Relaxed point defects in GaAl3P4 (P-43m)

Each is one defect in a periodic cell, named by the atoms that it adds and removes. Nearby atoms may have rearranged, and its site needn't be the most stable one. Unless it was free, the lattice is the bulk crystal's, which may come from another functional.

Ni in place of one Ga atom (Al18Ga5NiP24, charge -2, atomic moments summing to 0.8 μB), loosely relaxed in r2SCAN:
48
Lattice="-5.4738 -5.4738 5.4738 -5.4738 5.4738 5.4738 -5.4738 0 -10.9475" pbc="T T T"
Al -8.187 -0.045 -8.231
P -9.574 -1.384 -6.84
P -6.864 1.385 -6.847
Ga -5.49 0.012 -5.492
Al -8.248 2.804 -5.526
Al -8.245 -2.791 -5.444
P -9.618 -4.174 -4.141
P -12.304 -1.382 -4.111
P -6.853 -1.369 -4.108
P -9.585 1.405 -4.117
Al -10.913 -2.784 -2.774
Al -8.222 0.023 -2.757
Al -10.991 2.804 -2.777
Al -5.471 -2.72 -2.731
Al -13.693 -0.045 -2.722
Al -2.705 0.049 -2.718
P -6.827 -4.097 -1.357
P -9.575 -1.364 -1.382
P -4.094 -1.355 -1.377
P -12.311 1.378 -1.39
P -6.841 1.377 -1.374
P -9.569 4.117 -1.376
Al -8.205 -2.721 0
Ni -16.393 0.004 0.009
Ga -10.95 0.012 -0.013
Ga -5.459 0.006 0.01
Al -8.204 2.757 -0.002
P -1.314 -1.262 1.305
P -9.581 -4.1 1.359
P -12.319 -1.353 1.371
P -6.83 -1.374 1.385
P -9.568 1.379 1.372
P -4.092 1.373 1.377
P -6.839 4.117 1.369
Al -10.94 -2.719 2.727
Al -13.701 0.055 2.716
Al -5.493 -2.797 2.784
Al -8.187 0.018 2.75
Al -5.42 2.79 2.758
P -9.551 -1.375 4.105
P -6.827 1.403 4.108
P -6.778 -4.208 4.157
Al -8.151 -2.796 5.438
Ga -10.916 0.009 5.485
Ga -5.469 -0.009 5.469
Al -8.168 2.798 5.515
P -9.547 1.383 6.844
P -9.632 -1.273 9.613

Ni in place of one Ga atom (Al18Ga5NiP24, atomic moments summing to 2.1 μB), loosely relaxed in r2SCAN:
48
Lattice="-5.4738 -5.4738 5.4738 -5.4738 5.4738 5.4738 -5.4738 0 -10.9475" pbc="T T T"
Al -8.194 0.008 -8.223
P -6.849 1.381 -6.839
Al -8.223 -2.748 -5.483
Ga -5.476 -0.004 -5.473
Al -8.228 2.758 -5.474
P -9.631 -4.154 -4.161
P -6.853 -1.378 -4.106
P -9.576 1.371 -4.107
Al -10.953 -2.751 -2.755
Al -10.943 2.757 -2.76
Al -8.209 0.001 -2.74
Al -2.721 0.001 -2.723
Al -5.472 2.736 -2.739
P -6.848 -4.106 -1.381
P -9.573 -1.381 -1.383
P -4.106 -1.368 -1.372
P -12.315 1.382 -1.384
P -6.842 1.368 -1.368
P -9.576 4.109 -1.375
Al -8.209 -2.742 -0.003
Ga -10.946 -0.001 -0.016
Ga -5.472 -0.001 0.008
Al -8.209 2.741 -0.004
P -1.321 -1.312 1.317
P -9.571 -4.107 1.374
P -12.312 -1.367 1.365
P -6.844 -1.381 1.376
P -9.576 1.368 1.362
P -4.104 1.383 1.379
P -6.842 4.11 1.367
Al -5.465 -2.749 2.748
Al -13.696 0.002 2.716
Al -8.209 0 2.732
Al -10.947 2.736 2.732
Al -5.476 2.759 2.753
P -9.565 -1.379 4.099
P -4.094 -1.367 4.094
P -6.843 1.37 4.101
P -6.788 -4.153 4.155
Ni -5.475 -5.47 5.473
Al -8.194 -2.748 5.477
Ga -10.941 -0.004 5.464
Ga -5.472 -0.001 5.47
Al -8.19 2.757 5.467
P -6.85 -1.365 6.849
P -9.571 1.38 6.834
Al -8.224 0.009 8.217
P -9.628 -1.308 9.629

Ni in place of one Ga atom (Al18Ga5NiP24, charge +2, atomic moments summing to 0.7 μB), loosely relaxed in r2SCAN:
48
Lattice="-5.4738 -5.4738 5.4738 -5.4738 5.4738 5.4738 -5.4738 0 -10.9475" pbc="T T T"
P -6.863 1.37 -6.836
Al -8.21 -2.758 -5.538
Ga -5.485 -0.02 -5.465
Al -8.205 2.754 -5.446
P -9.662 -4.225 -4.228
P -6.88 -1.399 -4.124
P -9.584 1.377 -4.125
P -4.101 1.357 -4.095
Al -10.994 -2.78 -2.769
Al -8.218 -0.011 -2.751
Al -10.91 2.778 -2.78
Al -2.765 -0.053 -2.733
Al -5.474 2.717 -2.733
P -9.577 -1.414 -1.415
P -4.155 -1.374 -1.373
P -12.301 1.385 -1.422
P -6.857 1.356 -1.372
P -9.583 4.111 -1.374
P -15.076 -1.245 -1.307
Al -8.221 -2.762 -0.009
Ga -10.929 -0.008 -0.043
Ga -5.51 -0.009 0.023
Al -8.22 2.722 -0.009
P -1.369 -1.241 1.296
P -12.288 -1.369 1.353
P -6.862 -1.414 1.396
P -9.581 1.357 1.357
P -4.146 1.386 1.403
P -6.856 4.116 1.358
Al -13.677 -0.055 2.715
Al -8.221 -0.012 2.733
Al -10.97 2.716 2.713
Al -5.451 -2.78 2.75
Al -2.779 0.034 2.757
Al -5.532 2.776 2.759
P -9.563 -1.398 4.102
P -4.122 -1.382 4.096
P -12.342 1.357 4.076
P -6.856 1.376 4.11
P -6.793 -4.222 4.219
Ga -10.951 -0.019 5.444
Al -8.231 2.758 5.427
Al -8.235 -2.756 5.519
Ga -5.482 0.002 5.465
Ni -5.485 5.416 5.462
P -6.846 -1.378 6.832
P -9.578 1.37 6.824
Al -8.187 0.028 8.17

Li in place of one Ga atom (Al18Ga5LiP24, charge -2), relaxed in r2SCAN:
48
Lattice="-5.4738 -5.4738 5.4738 -5.4738 5.4738 5.4738 -5.4738 0 -10.9475" pbc="T T T"
P -6.835 1.36 -6.858
Li -10.948 -5.466 -5.471
Ga -5.467 0.006 -5.497
Al -8.229 2.743 -5.529
Al -8.232 -2.75 -5.441
P -9.562 -4.082 -4.09
P -6.83 -1.355 -4.11
P -9.579 1.377 -4.108
P -12.32 4.082 -4.097
Al -10.915 -2.752 -2.762
Al -10.995 2.742 -2.751
Al -5.47 -2.724 -2.73
Al -8.216 0.008 -2.748
Al -2.712 0.045 -2.721
P -6.839 -4.099 -1.361
P -9.585 -1.353 -1.364
P -4.085 -1.373 -1.373
P -12.328 1.36 -1.358
P -6.84 1.375 -1.376
P -9.572 4.099 -1.384
Al -8.209 -2.719 -0.003
Ga -10.964 0.004 0.005
Ga -5.453 0.005 -0.013
Al -8.21 2.749 -0.003
P -9.579 -4.099 1.355
P -12.333 -1.372 1.366
P -6.832 -1.351 1.356
P -9.579 1.375 1.371
P -4.089 1.36 1.353
P -6.845 4.098 1.377
Al -10.95 -2.724 2.724
Al -13.706 0.045 2.714
Al -8.202 0.008 2.741
Al -2.713 -0.049 2.71
Al -5.423 2.742 2.746
Al -5.503 -2.752 2.755
P -6.856 -4.083 4.083
P -9.587 -1.357 4.102
P -4.105 -1.368 4.104
P -6.84 1.377 4.102
P -4.1 4.084 4.092
Al -8.185 -2.751 5.433
Ga -10.951 0.005 5.488
Ga -5.473 -0.01 5.471
Al -8.19 2.742 5.522
P -6.84 -1.368 6.837
P -9.585 1.359 6.851
Al -8.232 -0.048 8.232

Li in place of one Ga atom (Al18Ga5LiP24, atomic moments summing to 1 μB), loosely relaxed in r2SCAN:
48
Lattice="-5.4738 -5.4738 5.4738 -5.4738 5.4738 5.4738 -5.4738 0 -10.9475" pbc="T T T"
P -6.841 1.355 -6.842
Al -8.182 -2.723 -5.508
Ga -5.46 -0.006 -5.489
Al -8.209 2.75 -5.5
Li -10.937 5.422 -5.464
P -6.835 -1.361 -4.111
P -9.575 1.387 -4.116
P -9.477 -4.022 -4.032
Al -8.211 0.013 -2.756
Al -10.962 2.758 -2.764
Al -10.97 -2.736 -2.737
Al -13.667 -0.014 -2.75
Al -2.751 -0.029 -2.748
Al -5.473 2.734 -2.736
P -6.842 -4.099 -1.369
P -14.985 -1.372 -1.415
P -9.568 -1.365 -1.383
P -4.114 -1.383 -1.372
P -12.301 1.362 -1.384
P -6.839 1.362 -1.368
P -9.575 4.09 -1.374
Al -8.211 -2.734 -0.004
Ga -10.949 -0.005 -0.005
Ga -5.469 -0.006 -0.001
Al -8.209 2.729 -0.003
P -9.577 -4.1 1.363
P -12.306 -1.381 1.365
P -6.85 -1.37 1.377
P -1.44 -1.377 1.41
P -9.578 1.363 1.363
P -4.119 1.365 1.376
P -6.844 4.094 1.366
Al -5.448 -2.74 2.733
Al -13.667 -0.03 2.743
Al -8.206 0.013 2.747
Al -2.753 -0.009 2.741
Al -10.948 2.734 2.728
Al -5.458 2.761 2.757
P -6.939 -4.029 4.033
P -9.582 -1.363 4.101
P -4.116 -1.361 4.115
P -6.843 1.387 4.109
Al -8.234 -2.723 5.498
Ga -10.956 -0.008 5.478
Ga -5.471 0.017 5.469
Al -8.212 2.746 5.491
P -6.826 -1.36 6.824
P -9.58 1.353 6.837

Li in place of one Ga atom (Al18Ga5LiP24, charge +2), loosely relaxed in r2SCAN:
48
Lattice="-5.4738 -5.4738 5.4738 -5.4738 5.4738 5.4738 -5.4738 0 -10.9475" pbc="T T T"
Al -8.131 0.029 -8.115
P -6.756 1.467 -6.846
P -9.493 -1.387 -6.696
P -10.891 -5.43 -5.399
Ga -10.887 0.055 -5.401
Ga -5.466 0.06 -5.447
Al -8.163 2.814 -5.4
Al -8.186 -2.741 -5.187
P -12.188 -1.389 -4.015
P -6.77 -1.29 -4.007
P -9.519 1.428 -4.044
Al -2.837 0.119 -2.803
Al -10.659 -2.741 -2.716
Al -5.403 -2.69 -2.688
Al -8.137 0.087 -2.663
Al -10.878 2.809 -2.681
Al -13.594 0.028 -2.641
P -9.539 4.282 -1.404
P -6.767 -4.02 -1.291
P -9.479 -1.285 -1.298
P -4.041 -1.322 -1.316
P -12.312 1.464 -1.269
P -6.789 1.458 -1.301
Ga -5.447 0.032 0.05
Ga -10.903 0.063 0.034
Al -8.202 2.837 -0.002
Al -8.127 -2.653 0.068
P -9.615 -3.957 1.377
P -12.359 -1.191 1.419
P -9.522 1.439 1.39
P -4.01 1.351 1.409
P -6.835 4.158 1.428
P -6.76 -1.345 1.482
Al -13.719 0.345 2.707
Al -5.416 2.671 2.671
Al -5.378 -2.717 2.847
Al -10.966 -2.599 2.794
Al -8.17 0.059 2.769
Li -6.854 4.137 4.115
P -6.778 -4.179 4.182
P -9.494 -1.338 4.163
P -6.802 1.418 4.161
P -4.181 4.155 4.171
Ga -10.91 0.01 5.512
Al -8.127 -2.707 5.561
Al -8.28 2.664 5.566
P -6.786 4.15 6.787
P -9.551 1.338 6.954

Li in place of one Ga atom (Al18Ga5LiP24, charge +4), relaxed in r2SCAN:
48
Lattice="-5.4738 -5.4738 5.4738 -5.4738 5.4738 5.4738 -5.4738 0 -10.9475" pbc="T T T"
P -6.757 -1.274 -9.634
Al -8.17 0.073 -8.203
P -9.559 -1.309 -6.807
P -6.85 1.416 -6.775
Al -7.874 -2.397 -5.689
P -10.848 -5.361 -5.356
Ga -10.905 0.1 -5.419
Ga -5.425 0.094 -5.398
Al -8.229 2.803 -5.381
P -12.305 -1.3 -4.075
P -9.533 1.408 -4.052
P -6.772 -1.299 -4.008
Al -2.804 0.086 -2.782
Al -13.685 0.074 -2.669
Al -8.16 0.086 -2.687
Al -10.862 2.803 -2.742
Al -11.174 -2.399 -2.405
P -12.247 1.416 -1.358
P -6.761 -4.028 -1.288
P -15.133 -1.274 -1.268
P -9.482 -1.304 -1.313
P -4.049 -1.329 -1.325
P -6.802 1.423 -1.311
P -9.58 4.169 -1.308
Ga -5.456 0.011 0.039
Al -8.147 -2.681 0.07
Ga -10.854 0.092 0.064
Al -8.172 2.768 0.059
P -9.566 -3.99 1.393
P -12.264 -1.305 1.37
P -9.51 1.411 1.429
P -4.047 1.378 1.373
P -6.818 4.15 1.435
P -6.791 -1.349 1.454
Al -5.412 2.684 2.686
Al -10.914 -2.679 2.808
Al -5.429 -2.722 2.807
Al -8.161 0.032 2.789
Al -10.862 2.76 2.775
Al -13.366 -0.199 3.058
Li -6.796 4.166 4.14
P -6.754 -4.173 4.209
P -9.509 -1.345 4.156
P -6.812 1.435 4.155
Al -8.166 -2.721 5.53
Ga -10.883 -0.002 5.538
Al -8.266 2.695 5.557
P -9.575 1.384 6.928

Li in place of one Ga atom (Al18Ga5LiP24, charge -1, atomic moments summing to 0.5 μB), loosely relaxed in r2SCAN:
48
Lattice="-5.4738 -5.4738 5.4738 -5.4738 5.4738 5.4738 -5.4738 0 -10.9475" pbc="T T T"
P -6.884 -1.378 -9.527
P -6.846 1.363 -6.856
Al -8.219 -2.763 -5.479
Ga -5.477 -0.004 -5.503
Al -8.206 2.756 -5.5
P -9.517 -4.105 -4.063
P -6.84 -1.372 -4.122
P -9.577 1.385 -4.118
Al -10.932 -2.764 -2.764
Al -13.655 -0.014 -2.763
Al -8.212 0.005 -2.762
Al -2.734 0.035 -2.754
Al -10.961 2.756 -2.749
P -14.977 -1.38 -1.432
P -9.573 -1.367 -1.386
P -4.096 -1.364 -1.392
P -12.301 1.36 -1.377
P -6.838 1.367 -1.387
P -9.563 4.097 -1.376
Al -8.207 -2.732 -0.01
Ga -10.942 -0.005 -0.003
Ga -5.461 0.004 -0.015
Al -8.199 2.737 -0.008
P -9.59 -4.106 1.338
P -12.307 -1.372 1.372
P -6.836 -1.357 1.351
P -9.568 1.369 1.364
P -4.097 1.373 1.356
P -6.845 4.108 1.363
Al -5.502 -2.762 2.737
Al -10.934 -2.735 2.725
Al -13.664 0.01 2.745
Al -8.195 0.008 2.737
Al -2.751 -0.02 2.737
Al -10.943 2.741 2.73
Al -5.452 2.763 2.734
P -6.865 -4.11 4.057
P -9.57 -1.364 4.098
P -4.121 -1.384 4.104
P -12.297 1.372 4.113
P -6.834 1.389 4.102
Al -8.184 -2.764 5.429
Ga -10.93 -0.003 5.48
Ga -5.467 0.002 5.462
Al -8.197 2.766 5.489
Li -5.484 5.449 5.455
P -6.823 -1.382 6.812
P -9.569 1.368 6.836

Li in place of one Ga atom (Al18Ga5LiP24, charge +1, atomic moments summing to 1.5 μB), relaxed in r2SCAN:
48
Lattice="-5.4738 -5.4738 5.4738 -5.4738 5.4738 5.4738 -5.4738 0 -10.9475" pbc="T T T"
P -6.826 1.373 -6.847
Al -8.196 -2.715 -5.485
Ga -5.458 0.003 -5.472
Al -8.181 2.727 -5.446
Li -10.972 5.384 -5.444
P -9.517 -4.044 -4.059
P -6.833 -1.355 -4.11
P -9.567 1.368 -4.108
Al -5.474 -2.732 -2.75
Al -2.741 -0.003 -2.751
Al -10.953 -2.718 -2.742
Al -8.198 0.006 -2.743
Al -10.897 2.718 -2.71
P -6.837 -4.087 -1.373
P -9.565 -1.357 -1.378
P -4.112 -1.36 -1.381
P -12.314 1.373 -1.364
P -6.839 1.377 -1.371
P -9.566 4.117 -1.367
Al -8.204 -2.725 -0.008
Ga -10.934 -0.004 0.002
Ga -5.479 0.002 -0.011
Al -8.209 2.737 -0.007
P -9.573 -4.085 1.357
P -12.3 -1.361 1.371
P -6.846 -1.357 1.366
P -9.575 1.378 1.363
P -4.105 1.378 1.361
P -6.851 4.115 1.354
P -1.509 -1.504 1.506
Al -10.941 -2.738 2.736
Al -5.464 -2.719 2.73
Al -13.669 -0.005 2.738
Al -8.214 0.004 2.73
Al -5.515 2.731 2.71
Al -2.77 0.036 2.768
P -6.894 -4.046 4.05
P -9.58 -1.359 4.094
P -4.115 -1.363 4.115
P -6.846 1.367 4.098
Al -8.243 2.716 5.43
Al -8.217 -2.716 5.477
Ga -10.955 -0.004 5.458
Ga -5.475 0.015 5.474
P -6.837 -1.359 6.833
P -9.596 1.368 6.84
Al -8.186 0.032 8.183
P -9.471 -1.466 9.469

Li in place of one Ga atom (Al18Ga5LiP24, charge +3, atomic moments summing to 0.3 μB), relaxed in r2SCAN:
48
Lattice="-5.4738 -5.4738 5.4738 -5.4738 5.4738 5.4738 -5.4738 0 -10.9475" pbc="T T T"
P -6.769 -1.29 -9.637
Al -8.156 0.056 -8.173
P -9.532 -1.332 -6.773
P -6.822 1.436 -6.803
Al -8.028 -2.564 -5.473
P -10.866 -5.373 -5.378
Ga -10.899 0.083 -5.42
Ga -5.44 0.079 -5.429
Al -8.199 2.813 -5.392
P -12.268 -1.325 -4.058
P -9.529 1.419 -4.057
P -6.767 -1.286 -4.017
Al -2.816 0.107 -2.801
Al -5.397 -2.695 -2.699
Al -13.651 0.063 -2.662
Al -8.15 0.089 -2.686
Al -10.869 2.81 -2.723
Al -10.977 -2.541 -2.544
P -9.559 4.216 -1.355
P -6.758 -4.022 -1.294
P -15.126 -1.285 -1.283
P -9.482 -1.285 -1.309
P -4.044 -1.317 -1.325
P -12.27 1.441 -1.337
P -6.798 1.441 -1.313
Ga -5.452 0.029 0.038
Ga -10.883 0.085 0.042
Al -8.187 2.801 0.026
Al -8.138 -2.666 0.057
P -9.587 -3.971 1.377
P -12.297 -1.259 1.386
P -9.521 1.428 1.405
P -4.03 1.377 1.382
P -6.825 4.157 1.423
P -6.783 -1.338 1.455
Al -5.411 2.691 2.675
Al -5.414 -2.708 2.815
Al -10.938 -2.643 2.796
Al -8.168 0.054 2.773
Al -13.543 0.056 2.868
P -9.508 -1.333 4.148
Li -6.83 4.156 4.13
P -6.772 -4.161 4.187
P -6.806 1.436 4.151
Al -8.156 -2.704 5.531
Ga -10.897 0.009 5.519
Al -8.273 2.687 5.557
P -9.568 1.375 6.936

Co in place of one Al atom (Al17CoGa6P24, atomic moments summing to 1.7 μB), loosely relaxed in r2SCAN:
48
Lattice="-5.4738 -5.4738 5.4738 -5.4738 5.4738 5.4738 -5.4738 0 -10.9475" pbc="T T T"
P -6.837 -1.343 -9.57
Al -8.184 0.067 -8.221
P -9.54 -1.349 -6.861
P -6.814 1.511 -6.876
P -9.598 4.118 -6.815
Ga -10.951 -5.414 -5.452
Al -8.183 -2.733 -5.5
Ga -10.948 -0.064 -5.452
Ga -5.469 0.062 -5.501
Al -8.241 2.748 -5.445
P -9.612 -3.971 -4.07
P -12.286 -1.499 -4.063
P -6.827 -1.354 -4.135
P -9.595 1.34 -4.094
Co -10.949 -2.737 -2.738
Al -13.663 -0.054 -2.73
Al -8.239 -0.057 -2.745
Al -2.737 -0.002 -2.737
Al -10.949 2.741 -2.736
Al -5.506 2.732 -2.734
P -6.826 -4.095 -1.361
P -9.621 -1.501 -1.403
P -4.096 -1.38 -1.37
P -12.303 1.341 -1.38
P -6.876 1.34 -1.376
P -9.584 4.13 -1.379
Al -8.195 -2.748 0.017
Ga -10.948 -0.061 -0.022
Ga -5.48 -0.01 -0.006
Al -8.223 2.739 -0.013
P -9.578 1.346 1.348
P -9.579 -4.093 1.384
P -6.835 -1.373 1.376
P -12.353 -1.348 1.39
P -4.126 1.378 1.361
P -6.852 4.094 1.37
Al -5.446 -2.737 2.733
Al -8.214 -0.008 2.737
Al -13.711 0.066 2.743
Al -10.939 2.736 2.718
Al -5.486 2.734 2.757
P -6.844 -4.09 4.091
P -9.591 -1.377 4.097
P -6.847 1.342 4.129
Al -8.229 -2.748 5.458
Ga -10.943 -0.009 5.477
Al -8.201 2.738 5.488
P -9.552 1.344 6.851

Co in place of one Al atom (Al17CoGa6P24, charge +2), relaxed in r2SCAN:
48
Lattice="-5.4738 -5.4738 5.4738 -5.4738 5.4738 5.4738 -5.4738 0 -10.9475" pbc="T T T"
P -6.748 1.478 -6.939
P -9.591 4.123 -6.815
Al -8.223 -2.685 -5.475
Ga -10.9 -0.001 -5.483
Ga -5.414 0.013 -5.486
Al -8.201 2.788 -5.471
P -6.835 -1.352 -4.129
P -9.567 1.375 -4.121
P -9.692 -3.984 -3.995
P -12.203 -1.468 -3.997
Al -8.21 -0.001 -2.786
Co -10.956 -2.728 -2.729
Al -13.684 -0.004 -2.687
Al -2.738 -0.006 -2.739
Al -10.949 2.744 -2.737
Al -5.485 2.731 -2.708
P -9.694 -1.469 -1.477
P -4.1 -1.376 -1.377
P -6.869 1.34 -1.369
P -12.334 1.381 -1.352
P -9.573 4.096 -1.369
Al -8.213 -2.783 -0.014
Ga -10.998 0.001 0.004
Ga -5.479 -0.018 -0.011
Ga -0.063 0.015 0.01
Al -8.201 2.724 0.008
P -6.862 -1.381 1.341
P -9.586 -4.089 1.378
P -12.333 -1.347 1.394
P -9.567 1.334 1.351
P -4.129 1.374 1.373
P -6.845 4.099 1.375
Al -5.464 -2.744 2.705
Al -8.211 -0.03 2.737
Al -2.723 0.027 2.685
Al -10.933 2.731 2.714
Al -13.702 0.028 2.789
Al -5.492 2.734 2.76
P -6.838 -4.089 4.095
P -9.561 -1.383 4.13
P -4.092 -1.35 4.082
P -6.854 1.335 4.122
P -12.296 1.373 4.101
Al -8.209 -2.782 5.487
Ga -10.942 -0.018 5.481
Al -8.221 2.722 5.464
P -9.553 1.338 6.842
P -6.852 4.097 6.843

Co in place of one Al atom (Al17CoGa6P24, charge -2, atomic moments summing to 1.8 μB), relaxed in r2SCAN:
48
Lattice="-5.4738 -5.4738 5.4738 -5.4738 5.4738 5.4738 -5.4738 0 -10.9475" pbc="T T T"
P -6.842 -1.346 -9.575
Al -8.192 0.023 -8.156
P -6.84 1.418 -6.854
P -9.578 -1.379 -6.833
Al -8.216 -2.773 -5.463
Ga -5.545 0.016 -5.498
Al -8.209 2.701 -5.485
Ga -10.985 -0.047 -5.426
P -9.575 -4.063 -4.094
P -6.862 -1.376 -4.085
P -9.589 1.365 -4.091
P -4.114 1.365 -4.122
P -12.247 -1.434 -4.029
Al -13.636 -0.035 -2.776
Co -10.947 -2.835 -2.744
Al -5.487 -2.737 -2.736
Al -8.265 -0.037 -2.695
Al -2.741 0.022 -2.738
Al -10.95 2.734 -2.738
P -6.864 -4.1 -1.369
P -9.653 -1.441 -1.444
P -4.11 -1.359 -1.366
P -12.306 1.364 -1.38
P -6.851 1.381 -1.378
P -9.583 4.125 -1.374
Ga -10.91 -0.051 -0.051
Al -8.262 -2.687 -0.04
Ga -16.354 0.02 0.023
Ga -5.483 0.02 0.008
Al -8.222 2.752 -0.007
P -12.316 -1.382 1.359
P -6.854 -1.367 1.371
P -9.587 1.378 1.365
P -4.086 1.37 1.369
P -6.841 4.115 1.37
Al -10.944 -2.732 2.725
Al -13.701 0.019 2.685
Al -8.213 0.024 2.737
Al -5.462 2.734 2.735
Al -5.48 -2.732 2.752
P -6.841 -4.111 4.121
P -9.568 -1.366 4.106
P -6.839 1.379 4.108
Al -8.162 -2.688 5.517
Ga -10.945 0.019 5.464
Al -8.205 2.75 5.483
P -9.578 1.379 6.852
P -9.567 -1.375 9.561

Co in place of one Al atom (Al17CoGa6P24, charge -4), loosely relaxed in r2SCAN:
48
Lattice="-5.4738 -5.4738 5.4738 -5.4738 5.4738 5.4738 -5.4738 0 -10.9475" pbc="T T T"
P -6.824 -1.346 -9.583
Al -8.137 0.054 -8.143
P -6.718 1.497 -6.973
P -9.555 -1.368 -6.845
Ga -5.584 0.05 -5.535
Al -8.136 2.666 -5.547
Al -8.266 -2.806 -5.422
Ga -10.996 -0.068 -5.414
P -6.875 -1.383 -4.093
P -9.563 1.366 -4.122
P -9.683 -3.98 -4
P -12.184 -1.493 -4.002
Al -13.586 -0.06 -2.804
Co -10.936 -2.74 -2.749
Al -5.493 -2.722 -2.747
Al -8.292 -0.059 -2.693
Al -2.733 0.043 -2.745
Al -10.939 2.717 -2.745
P -9.689 -1.49 -1.494
P -6.858 -4.089 -1.383
P -15.002 -1.382 -1.399
P -4.106 -1.345 -1.377
P -12.313 1.363 -1.372
P -6.852 1.39 -1.384
P -9.581 4.129 -1.382
Al -8.282 -2.672 -0.073
Ga -10.878 -0.066 -0.08
Ga -16.299 0.047 0.039
Ga -5.47 0.045 0.006
Al -8.219 2.77 -0.015
P -9.584 -4.094 1.349
P -12.322 -1.367 1.35
P -6.849 -1.353 1.362
P -9.578 1.401 1.369
P -4.072 1.385 1.368
P -6.831 4.13 1.364
Al -10.948 -2.712 2.712
Al -5.46 -2.711 2.743
Al -8.202 0.049 2.731
Al -13.741 0.055 2.651
Al -5.44 2.754 2.732
P -6.824 -4.094 4.103
P -9.559 -1.354 4.095
P -6.825 1.403 4.091
Al -8.121 -2.672 5.524
Ga -10.939 0.04 5.451
Al -8.188 2.77 5.472
P -9.557 1.388 6.839

Co in place of one Al atom (Al17CoGa6P24, charge -3, atomic moments summing to 1.5 μB), loosely relaxed in r2SCAN:
48
Lattice="-5.4738 -5.4738 5.4738 -5.4738 5.4738 5.4738 -5.4738 0 -10.9475" pbc="T T T"
P -6.843 -1.357 -9.571
Al -8.163 0.02 -8.131
P -6.761 1.41 -6.878
P -9.57 -1.379 -6.814
Ga -5.54 -0.011 -5.497
Al -8.166 2.682 -5.514
Al -8.248 -2.791 -5.419
Ga -10.979 -0.027 -5.439
P -12.309 -1.37 -4.089
P -6.872 -1.391 -4.076
P -9.569 1.354 -4.099
P -4.107 1.358 -4.126
P -9.626 -4.055 -4.024
Co -11.048 -2.723 -2.791
Al -5.492 -2.738 -2.728
Al -8.273 -0.062 -2.687
Al -2.731 0.028 -2.737
Al -10.951 2.717 -2.738
P -9.646 -1.475 -1.442
P -15.019 -1.377 -1.38
P -4.104 -1.356 -1.367
P -12.313 1.353 -1.361
P -6.849 1.374 -1.375
P -9.578 4.102 -1.37
Ga -10.898 -0.075 -0.06
Al -8.245 -2.701 -0.042
Ga -16.338 0.012 0.049
Ga -5.472 0.033 0.015
Al -8.219 2.739 0.003
P -12.313 -1.389 1.349
P -6.848 -1.359 1.38
P -9.601 1.375 1.368
P -4.073 1.371 1.396
P -6.836 4.12 1.361
Al -10.945 -2.741 2.719
Al -13.721 -0.002 2.674
Al -8.211 0.042 2.732
Al -5.463 2.752 2.731
Al -5.48 -2.724 2.759
P -6.831 -4.109 4.134
P -9.574 -1.363 4.088
P -12.337 1.355 4.088
P -6.828 1.402 4.085
Al -8.184 -2.703 5.503
Ga -10.942 0.032 5.459
Al -8.198 2.746 5.471
P -9.584 1.402 6.848
Al -8.178 -0.01 8.176

Co in place of one Al atom (Al17CoGa6P24, charge -1, atomic moments summing to 2.5 μB), loosely relaxed in r2SCAN:
48
Lattice="-5.4738 -5.4738 5.4738 -5.4738 5.4738 5.4738 -5.4738 0 -10.9475" pbc="T T T"
Al -8.19 0.017 -8.191
P -6.808 1.412 -6.886
P -9.575 -1.365 -6.843
Ga -10.918 -5.456 -5.452
Al -8.232 -2.755 -5.458
Ga -5.506 0.017 -5.497
Al -8.191 2.717 -5.489
Ga -10.966 -0.026 -5.449
P -9.618 -4.06 -4.061
P -12.277 -1.414 -4.06
P -6.855 -1.366 -4.105
P -9.578 1.367 -4.107
P -4.108 1.369 -4.109
Al -13.661 -0.019 -2.753
Co -10.95 -2.739 -2.736
Al -5.485 -2.736 -2.745
Al -8.238 -0.019 -2.722
Al -2.739 0.01 -2.736
Al -10.95 2.732 -2.736
Al -5.481 2.737 -2.742
P -6.847 -4.105 -1.369
P -15.042 -1.367 -1.366
P -9.62 -1.416 -1.413
P -4.105 -1.373 -1.374
P -12.322 1.367 -1.366
P -6.85 1.366 -1.368
P -9.581 4.106 -1.37
Al -8.235 -2.721 -0.021
Ga -10.931 -0.026 -0.026
Ga -5.474 -0.001 0.002
Al -8.217 2.74 -0.002
P -12.323 -1.364 1.37
P -6.849 -1.373 1.369
P -1.37 -1.367 1.369
P -9.58 1.368 1.368
P -4.103 1.369 1.371
P -6.845 4.102 1.375
Al -5.471 -2.737 2.741
Al -13.708 0.018 2.717
Al -8.212 0.002 2.737
Al -5.466 2.739 2.746
P -6.842 -4.104 4.109
P -9.575 -1.376 4.104
P -6.843 1.367 4.106
Al -8.189 -2.721 5.496
Ga -10.948 -0.002 5.47
Al -8.208 2.739 5.476
P -9.576 1.367 6.841

Co in place of one Al atom (Al17CoGa6P24, charge +1, atomic moments summing to 0.9 μB), loosely relaxed in r2SCAN:
48
Lattice="-5.4738 -5.4738 5.4738 -5.4738 5.4738 5.4738 -5.4738 0 -10.9475" pbc="T T T"
P -6.851 -1.345 -9.558
P -6.825 1.514 -6.914
P -9.567 -1.359 -6.842
P -9.611 4.137 -6.792
Al -8.18 -2.706 -5.484
Ga -5.429 0.064 -5.519
Al -8.236 2.771 -5.454
Ga -10.983 -5.411 -5.425
Ga -10.922 -0.044 -5.426
P -6.808 -1.335 -4.149
P -9.582 1.371 -4.096
P -9.585 -3.973 -4.019
P -12.257 -1.469 -3.956
Al -8.204 -0.017 -2.783
Co -10.946 -2.778 -2.742
Al -13.696 -0.008 -2.684
Al -2.732 0.005 -2.731
Al -5.477 2.734 -2.717
Al -10.948 2.754 -2.731
P -9.651 -1.484 -1.501
P -4.096 -1.373 -1.374
P -6.864 1.345 -1.378
P -12.311 1.372 -1.366
P -9.565 4.124 -1.381
Al -8.205 -2.772 -0.03
Ga -10.969 -0.046 -0.04
Ga -5.483 -0.012 -0.006
Al -8.206 2.735 -0.005
P -6.863 -1.38 1.348
P -9.568 1.331 1.333
P -9.571 -4.082 1.374
P -12.323 -1.361 1.379
P -4.141 1.372 1.383
P -6.847 4.097 1.384
Al -5.469 -2.737 2.725
Al -8.21 -0.015 2.74
Al -2.745 0.039 2.726
Al -10.923 2.739 2.701
Al -13.665 0.032 2.757
Al -5.496 2.735 2.782
P -6.847 -4.076 4.115
P -9.559 -1.378 4.133
P -12.276 1.375 4.099
P -6.852 1.329 4.151
Al -8.216 -2.765 5.515
Ga -10.939 -0.012 5.488
Al -8.212 2.739 5.487
P -9.559 1.352 6.856
